Relaxed crystal structures

AgAl2Te3I (Cm), relaxed in r2SCAN+rVV10:
{"group": "Cm", "cell": {"a": 14.156, "b": 4.21, "c": 7.809, "beta": 99.27}, "sites": [["Ag", "2a", 0, 0, 0], ["Al", "2a", 0.2477, 0, 0.7201], ["Al", "2a", 0.4949, 0, 0.4823], ["Te", "2a", 0.4338, 0, 0.7805], ["Te", "2a", 0.6857, 0, 0.5237], ["Te", "2a", 0.9289, 0, 0.3032], ["I", "2a", 0.2035, 0, 0.0247]]}

Zn3Te2I2 (Fmm2), relaxed in r2SCAN+rVV10:
{"group": "Fmm2", "cell": {"a": 8.588, "b": 8.532, "c": 11.977}, "sites": [["Zn", "4a", 0, 0, 0], ["Zn", "8b", 0.25, 0.25, 0.2081], ["Te", "8d", 0.2709, 0, 0.0882], ["I", "8c", 0, 0.253, 0.8507]]}

CdGaAlTe4 (I-4), relaxed in r2SCAN+rVV10:
{"group": "I-4", "cell": {"a": 6.18, "c": 11.748}, "sites": [["Cd", "2a", 0, 0, 0], ["Ga", "2b", 0, 0, 0.5], ["Al", "2c", 0, 0.5, 0.25], ["Te", "8g", 0.2754, 0.2529, 0.1387]]}

CdInGaTe4 (I-4), relaxed in r2SCAN+rVV10:
{"group": "I-4", "cell": {"a": 6.185, "c": 12.202}, "sites": [["Cd", "2a", 0, 0, 0], ["Ga", "2b", 0, 0, 0.5], ["In", "2c", 0, 0.5, 0.25], ["Te", "8g", 0.2911, 0.2384, 0.133]]}

CdInGaTe4 (I-4), relaxed in r2SCAN+rVV10:
{"group": "I-4", "cell": {"a": 6.307, "c": 11.961}, "sites": [["Cd", "2a", 0, 0, 0], ["In", "2b", 0, 0, 0.5], ["Ga", "2c", 0, 0.5, 0.25], ["Te", "8g", 0.2604, 0.2432, 0.1433]]}
